Relaxed structures: Pm-3n V3Sn(100) on Fm-3m NdS(100)

5 cells of V3Sn(100) on 8 of NdS(100), with [02-1] along [001]; the film is strained by +4.1% and +4.1% in the plane and −3.1% along its normal. The learned potential PET-MAD placed the film on the substrate, for up to three pairs of terminations. DFT then relaxed up to 6 Å on each side of the interface, with the rest of the substrate held and the rest of the film rigid, and the same atoms of each slab alone.

The interface (40 Nd, 40 S, 25 Sn and 75 V atoms), relaxed in r2SCAN+rVV10:
180
Lattice="8.111 8.111 0 -8.111 8.111 0 0 0 38.4" pbc="T T F"
S -2.027 2.035 6.684
S 2.029 2.035 6.684
S -6.082 6.091 6.684
S -2.027 6.091 6.684
S 2.028 6.091 6.684
S 6.084 6.091 6.684
S -2.027 10.146 6.684
S 2.029 10.146 6.684
Nd 0 0.007 6.943
Nd -4.056 4.062 6.943
Nd 0 4.062 6.943
Nd 4.055 4.062 6.943
Nd -4.056 8.118 6.943
Nd 0 8.118 6.943
Nd 4.055 8.118 6.943
Nd 0 12.173 6.943
S 0 0.006 9.772
Nd -2.027 2.033 9.754
Nd 2.029 2.033 9.754
S -4.056 4.062 9.772
S 0 4.062 9.772
S 4.055 4.062 9.772
Nd -6.082 6.089 9.754
Nd -2.027 6.089 9.754
Nd 2.029 6.089 9.754
Nd 6.084 6.089 9.754
S -4.056 8.117 9.772
S 0 8.117 9.772
S 4.055 8.117 9.772
Nd -2.027 10.144 9.754
Nd 2.029 10.144 9.754
S 0 12.173 9.772
Nd 0 0 12.711
S -2.028 2.028 12.711
S 2.028 2.028 12.711
Nd -4.056 4.056 12.711
Nd 0 4.056 12.711
Nd 4.056 4.056 12.711
S -6.083 6.083 12.711
S -2.028 6.083 12.711
S 2.028 6.083 12.711
S 6.083 6.083 12.711
Nd -4.056 8.111 12.711
Nd 0 8.111 12.711
Nd 4.056 8.111 12.711
S -2.028 10.139 12.711
S 2.028 10.139 12.711
Nd 0 12.167 12.711
Nd 2.009 2.039 15.533
S -0.029 4.045 15.59
S -4.053 4.062 15.625
Nd 2.022 6.034 15.592
Nd -6.071 6.09 15.564
Nd -2.034 6.078 15.568
S 4.058 8.072 15.639
S 8.091 8.104 15.592
Nd 2.061 10.135 15.572
Nd 6.055 10.133 15.609
Nd -2.024 10.16 15.59
S -4.061 12.146 15.605
S 0.029 12.16 15.633
Nd -2.04 14.163 15.553
S -4.055 8.13 15.652
S 0.016 8.109 15.654
S 1.922 1.935 18.264
S -2.059 6.16 18.346
S 2.157 10.06 18.343
S -1.933 14.148 18.294
S 1.953 5.968 18.409
S -6.094 6.269 18.354
S -1.929 10.21 18.412
Nd -0.135 3.941 18.538
S 6.013 10.053 18.481
Nd -4.117 4.176 18.6
Nd -4.108 12.101 18.567
Nd 4.128 7.922 18.689
Nd 0.171 12.182 18.671
Nd 0.059 8.114 18.931
Nd -4.04 8.252 18.889
Nd 8.015 8.125 19.259
V 2.611 10.093 20.616
V 1.65 5.124 20.727
V -1.953 5.976 20.696
V -6.3 6.313 20.73
V -1.968 11.204 20.665
Sn 1.258 2.387 21.491
Sn 2.79 7.429 21.63
Sn -0.68 13.607 21.581
V -1.515 1.788 21.734
Sn -3.463 3.734 21.658
Sn -2.039 8.673 21.66
V 4.633 5.231 21.767
V -4.867 6.023 21.795
V -4.038 10.905 21.798
V -0.688 4.302 21.926
V 0.053 6.799 21.888
V 5.581 7.642 21.934
V -4.868 8.608 21.917
V 0.725 9.37 21.872
V 1.714 11.886 21.856
V -7.868 8.076 22.676
V 2.095 4.841 22.896
V -1.3 11.201 22.934
V -2.644 6.289 22.986
V 3.631 9.668 22.973
V 4.173 6.835 24.045
V -5.574 10.022 24.035
V 0.908 13.364 24.01
V 0.003 2.728 24.075
V -2.255 3.579 24.141
V -0.696 8.39 24.124
V -3.258 9.346 24.147
V 3.241 12.481 24.132
V -1.657 14.212 24.138
Sn -0.271 5.587 24.236
Sn -5.223 7.224 24.187
V 1.602 7.736 24.165
Sn 6.105 8.903 24.195
Sn 1.208 10.539 24.189
Sn -3.616 12.131 24.178
V -7.676 8.04 25.238
V -2.719 6.397 25.322
V 3.638 9.691 25.298
V -1.214 11.293 25.32
V 2.112 4.804 25.355
V -1.512 2.018 26.515
Sn 1.308 2.353 26.517
Sn -3.558 3.975 26.517
V -0.744 4.312 26.513
V 4.977 5.262 26.515
V -5.611 5.934 26.513
V 0.111 6.884 26.515
Sn 2.93 7.219 26.517
V 5.745 7.557 26.513
V -4.756 8.506 26.515
Sn -1.936 8.841 26.517
V 0.878 9.179 26.513
V -3.988 10.801 26.513
V 1.733 11.751 26.515
Sn -0.314 13.708 26.517
V 2.131 4.784 27.783
V -2.736 6.406 27.783
V -7.602 8.028 27.783
V 3.753 9.65 27.783
V -1.113 11.273 27.783
V 0.107 2.758 28.916
V -2.323 3.565 28.9
Sn -0.303 5.594 28.885
V 4.165 6.81 28.9
Sn -5.17 7.216 28.885
V 1.729 7.625 28.916
V -0.701 8.432 28.9
Sn 6.186 8.838 28.885
V -3.138 9.247 28.916
V -5.568 10.054 28.9
Sn 1.319 10.46 28.885
Sn -3.548 12.083 28.885
V 3.351 12.491 28.916
V 0.921 13.299 28.9
V -1.516 14.114 28.916
V 2.128 4.781 30.049
V -2.739 6.404 30.049
V -7.605 8.026 30.049
V 3.75 9.648 30.049
V -1.116 11.27 30.049
V -1.398 2.237 31.085
V -0.787 4.066 31.081
V 5.091 5.481 31.085
V -5.653 5.688 31.081
V 0.225 7.104 31.085
V 5.702 7.31 31.081
V -4.642 8.726 31.085
V 0.836 8.932 31.081
V -4.031 10.555 31.081
V 1.847 11.97 31.085
Sn 1.339 2.343 31.512
Sn -3.528 3.965 31.512
Sn 2.961 7.21 31.512
Sn -1.905 8.832 31.512
Sn -0.283 13.698 31.512

The strained slab of Pm-3n V3Sn(100) alone (25 Sn and 75 V atoms), relaxed in r2SCAN+rVV10:
100
Lattice="8.111 8.111 0 -8.111 8.111 0 0 0 24" pbc="T T F"
V 3.26 4.299 6.534
V 7.839 8.256 6.542
V 4.972 9.138 6.487
V -1.936 11.611 6.514
V -2.474 6.361 6.877
Sn -3.346 3.75 7.292
Sn 3.148 7.069 7.324
Sn -1.592 8.926 7.344
Sn 1.524 2.198 7.371
Sn -0.061 13.618 7.37
V -1.316 1.892 7.827
V -0.561 4.29 7.807
V -5.272 5.789 7.789
V 0.301 6.8 7.814
V 5.955 7.505 7.832
V -4.358 8.314 7.786
V 1.193 8.973 7.832
V 2.031 11.697 7.824
V -2.968 13.222 7.83
V -3.788 10.731 7.858
V 2.331 4.642 8.675
V -7.57 7.982 8.723
V 3.911 9.53 8.653
V -0.992 11.285 8.73
V -2.55 6.313 8.787
V 1.785 7.615 9.831
V 3.349 12.442 9.806
V 0.144 2.702 9.888
V -3.12 9.148 9.875
V -1.443 14.065 9.918
V -2.096 3.509 9.991
V 4.325 6.73 10.027
V -5.4 10.002 10.026
V 1.049 13.216 10.041
Sn -0.095 5.517 10.11
Sn -5.105 7.16 10.077
V -0.511 8.343 10.052
Sn 6.277 8.782 10.125
Sn 1.427 10.4 10.071
Sn -3.376 12.001 10.136
V 2.324 4.682 11.207
V -2.588 6.348 11.225
V -7.52 7.964 11.205
V 3.857 9.551 11.198
V -0.964 11.218 11.217
V -1.529 1.995 12.395
Sn 1.291 2.33 12.397
Sn -3.576 3.952 12.397
V -0.761 4.29 12.393
V 4.96 5.239 12.395
V -5.628 5.912 12.393
V 0.093 6.862 12.395
Sn 2.913 7.196 12.397
V 5.728 7.534 12.393
V -4.773 8.484 12.395
Sn -1.954 8.819 12.397
V 0.861 9.156 12.393
V -4.006 10.778 12.393
V 1.716 11.728 12.395
Sn -0.331 13.685 12.397
V 2.114 4.761 13.663
V -2.753 6.383 13.663
V -7.62 8.006 13.663
V 3.736 9.628 13.663
V -1.131 11.25 13.663
V 0.089 2.735 14.796
V -2.341 3.543 14.78
Sn -0.321 5.571 14.765
V 4.148 6.787 14.78
Sn -5.187 7.193 14.765
V 1.711 7.602 14.796
V -0.718 8.409 14.78
Sn 6.168 8.816 14.765
V -3.155 9.224 14.796
V -5.585 10.032 14.78
Sn 1.302 10.438 14.765
Sn -3.565 12.06 14.765
V 3.334 12.469 14.796
V 0.904 13.276 14.78
V -1.533 14.091 14.796
V 2.111 4.759 15.93
V -2.756 6.381 15.93
V -7.622 8.003 15.93
V 3.733 9.625 15.93
V -1.134 11.248 15.93
V -1.415 2.214 16.965
V -0.804 4.043 16.962
V 5.074 5.459 16.965
V 0.207 7.081 16.965
V 5.685 7.287 16.962
V -4.659 8.703 16.965
V 0.818 8.91 16.962
V -4.048 10.532 16.962
V 1.829 11.947 16.965
V 2.441 13.776 16.962
Sn 1.322 2.32 17.392
Sn -3.545 3.943 17.392
Sn 2.944 7.187 17.392
Sn -1.923 8.809 17.392
Sn -0.301 13.676 17.392

The interface (40 Nd, 40 S, 25 Sn and 75 V atoms), relaxed in r2SCAN+rVV10:
180
Lattice="8.111 8.111 0 -8.111 8.111 0 0 0 38.4" pbc="T T F"
S -2.027 2.035 6.699
S 2.029 2.035 6.699
S -6.082 6.091 6.699
S -2.027 6.091 6.699
S 2.028 6.091 6.699
S 6.084 6.091 6.699
S -2.027 10.146 6.699
S 2.029 10.146 6.699
Nd 0 0.007 6.958
Nd -4.056 4.062 6.958
Nd 0 4.062 6.958
Nd 4.055 4.062 6.958
Nd -4.056 8.118 6.958
Nd 0 8.118 6.958
Nd 4.055 8.118 6.958
Nd 0 12.173 6.958
S 0 0.006 9.787
Nd -2.027 2.033 9.769
Nd 2.029 2.033 9.769
S -4.056 4.062 9.787
S 0 4.062 9.787
S 4.055 4.062 9.787
Nd -6.082 6.089 9.769
Nd -2.027 6.089 9.769
Nd 2.029 6.089 9.769
Nd 6.084 6.089 9.769
S -4.056 8.117 9.787
S 0 8.117 9.787
S 4.055 8.117 9.787
Nd -2.027 10.144 9.769
Nd 2.029 10.144 9.769
S 0 12.173 9.787
Nd 0 0 12.726
S -2.028 2.028 12.726
S 2.028 2.028 12.726
Nd -4.056 4.056 12.726
Nd 0 4.056 12.726
Nd 4.056 4.056 12.726
S -6.083 6.083 12.726
S -2.028 6.083 12.726
S 2.028 6.083 12.726
S 6.083 6.083 12.726
Nd -4.056 8.111 12.726
Nd 0 8.111 12.726
Nd 4.056 8.111 12.726
S -2.028 10.139 12.726
S 2.028 10.139 12.726
Nd 0 12.167 12.726
S -4.014 4.096 15.515
S 8.06 8.06 15.514
Nd -2.039 10.13 15.468
Nd 2.021 14.184 15.525
S 0.017 4.042 15.634
S 3.997 3.998 15.644
Nd 5.995 6.043 15.635
Nd -1.947 6.104 15.649
S -4.052 8.09 15.634
S 4.039 8.113 15.631
S 0.051 8.155 15.645
S -0.017 12.162 15.622
Nd 1.964 1.968 15.656
Nd 2.029 6.079 15.668
Nd 6.08 10.136 15.673
Nd 2.087 10.184 15.666
S -2.035 10.123 18.145
S 2.022 14.172 18.248
Nd -3.91 4.197 18.322
Nd -0.13 16.066 18.328
S 5.845 5.85 18.485
S -1.797 6.318 18.485
S -6.216 9.858 18.499
S 2.159 10.422 18.508
Nd -0.083 4.062 18.576
Nd 4.148 8.109 18.566
Nd -0.05 12.224 18.633
S 2.032 6.077 18.728
Nd -4.049 8.03 18.653
Nd -4.227 11.854 18.744
Nd 0.18 8.413 18.75
S -2.025 2.03 18.968
V -1.587 6.992 20.937
Sn -2.056 10.041 21.034
V 2.388 11.161 20.99
V -2.448 13.133 21.019
V -6.531 9.002 21.054
V -0.733 1.58 21.173
Sn 1.291 3.611 21.242
Sn -3.782 5.195 21.199
V 3.215 5.708 21.193
V 0.835 6.372 21.158
Sn 2.78 8.463 21.246
V 4.758 10.496 21.196
Sn -0.322 14.968 21.17
V -3.83 7.943 21.503
V -0.274 12.098 21.491
V 0.442 9.514 22.228
V -4.314 11.177 22.229
V -1.171 4.604 22.264
V 5.328 7.821 22.277
V -6.025 6.33 22.364
V 0.07 0.214 23.43
V 1.699 5.091 23.448
V -3.221 6.702 23.445
V 3.345 9.912 23.443
V -1.519 11.518 23.419
Sn -1.964 2.141 23.513
Sn 4.552 5.408 23.521
Sn -0.377 7.051 23.482
Sn -5.275 8.769 23.528
Sn 1.378 11.899 23.523
V 0.786 2.511 23.622
V -3.95 4.052 23.625
V 2.462 7.316 23.626
V -2.435 8.983 23.598
V -0.752 13.841 23.602
V -1.156 4.588 24.675
V -6.019 6.269 24.693
V 5.33 7.844 24.691
V 0.468 9.478 24.688
V -4.389 11.117 24.702
V -0.65 1.831 25.896
Sn 1.307 3.882 25.894
Sn -3.559 5.504 25.894
V 3.267 5.936 25.897
V 0.972 6.698 25.896
V -1.6 7.558 25.897
V -3.895 8.32 25.896
Sn 2.93 8.749 25.894
V -6.467 9.181 25.897
Sn -1.937 10.371 25.894
V 4.889 10.803 25.897
V 2.594 11.564 25.896
V 0.022 12.425 25.897
V -2.273 13.187 25.896
Sn -0.315 15.238 25.894
V -1.127 4.686 27.072
V -5.994 6.309 27.072
V 5.361 7.931 27.072
V 0.495 9.553 27.072
V -4.372 11.175 27.072
Sn -1.944 2.256 28.186
Sn 4.545 5.501 28.186
Sn -0.321 7.123 28.186
Sn -5.188 8.745 28.186
Sn 1.301 11.989 28.186
V 0.11 0.312 28.342
V 0.868 2.583 28.34
V -3.998 4.205 28.34
V 1.732 5.179 28.342
V -3.135 6.801 28.342
V 2.491 7.45 28.34
V -2.376 9.072 28.34
V 3.354 10.046 28.342
V -1.513 11.668 28.342
V -0.754 13.939 28.34
V -1.124 4.691 29.536
V -5.991 6.313 29.536
V 5.365 7.935 29.536
V 0.498 9.558 29.536
V -4.368 11.18 29.536
V -0.701 1.843 30.491
V 3.322 5.91 30.501
V 0.922 6.71 30.491
V -1.544 7.532 30.501
V -3.945 8.332 30.491
V -6.411 9.154 30.501
V 4.944 10.777 30.501
V 2.544 11.577 30.491
V 0.078 12.399 30.501
V -2.323 13.199 30.491
Sn 1.308 3.877 30.822
Sn -3.559 5.499 30.822
Sn 2.93 8.744 30.822
Sn -1.937 10.366 30.822
Sn -0.314 15.232 30.822
V -1.124 4.696 31.524
V -5.991 6.318 31.524
V 5.364 7.941 31.524
V 0.498 9.563 31.524
V -4.369 11.185 31.524

The strained slab of Pm-3n V3Sn(100) alone (25 Sn and 75 V atoms), relaxed in r2SCAN+rVV10:
100
Lattice="8.111 8.111 0 -8.111 8.111 0 0 0 24" pbc="T T F"
Sn -1.981 10.276 6.637
Sn 1.31 3.759 6.651
Sn -3.556 5.414 6.668
Sn 2.847 8.632 6.66
Sn -0.377 15.104 6.66
V -0.473 1.657 7.13
V 3.048 5.891 7.138
V 1.1 6.497 7.136
V -1.796 7.537 7.129
V -3.734 8.158 7.14
V -6.708 9.107 7.12
V 4.623 10.752 7.126
V 2.765 11.407 7.12
V -0.199 12.357 7.138
V -2.161 13.013 7.129
V -1.11 4.585 8.064
V -6.013 6.216 8.056
V 5.284 7.827 8.062
V 0.435 9.466 8.064
V -4.386 11.083 8.067
V 0.047 0.141 9.229
V 0.855 2.544 9.24
V -3.99 4.175 9.241
V 1.653 5.027 9.226
V -3.199 6.663 9.246
V 2.499 7.392 9.244
V -2.369 9.021 9.224
V 3.289 9.871 9.233
V -1.569 11.524 9.226
V -0.761 13.873 9.248
Sn -1.98 2.152 9.325
Sn 4.509 5.395 9.347
Sn -0.351 7.029 9.346
Sn -5.224 8.659 9.335
Sn 1.282 11.891 9.336
V -1.157 4.582 10.444
V -6.023 6.217 10.445
V 5.319 7.834 10.444
V 0.461 9.463 10.457
V -4.405 11.077 10.457
V -0.685 1.732 11.678
Sn 1.272 3.784 11.677
Sn -3.594 5.406 11.677
V 3.232 5.838 11.68
V 0.937 6.599 11.678
V -1.635 7.46 11.68
V -3.93 8.221 11.678
Sn 2.895 8.65 11.677
V -6.502 9.082 11.68
Sn -1.972 10.273 11.677
V 4.854 10.704 11.68
V 2.559 11.466 11.678
V -0.013 12.326 11.68
V -2.308 13.088 11.678
Sn -0.35 15.139 11.677
V -1.162 4.588 12.855
V -6.029 6.21 12.855
V 5.326 7.832 12.855
V 0.46 9.454 12.855
V -4.407 11.077 12.855
Sn -1.978 2.158 13.969
Sn 4.51 5.402 13.969
Sn -0.356 7.024 13.969
Sn -5.223 8.646 13.969
Sn 1.266 11.891 13.969
V 0.075 0.214 14.125
V 0.834 2.485 14.122
V -4.033 4.107 14.122
V 1.697 5.08 14.125
V -3.17 6.703 14.125
V 2.456 7.351 14.122
V -2.411 8.973 14.122
V 3.319 9.947 14.125
V -1.547 11.569 14.125
V -0.789 13.84 14.122
V -1.159 4.592 15.318
V -6.026 6.215 15.318
V 5.33 7.837 15.318
V 0.463 9.459 15.318
V -4.403 11.081 15.318
V -0.736 1.745 16.273
V 3.287 5.811 16.284
V 0.887 6.611 16.273
V -1.579 7.434 16.284
V -3.98 8.233 16.273
V -6.446 9.056 16.284
V 4.909 10.678 16.284
V 2.509 11.478 16.273
V 0.043 12.3 16.284
V -2.358 13.1 16.273
Sn 1.273 3.778 16.605
Sn -3.594 5.401 16.605
Sn 2.895 8.645 16.605
Sn -1.971 10.267 16.605
Sn -0.349 15.134 16.605
V -1.159 4.598 17.307
V -6.026 6.22 17.307
V 5.33 7.842 17.307
V 0.463 9.464 17.307
V -4.404 11.086 17.307
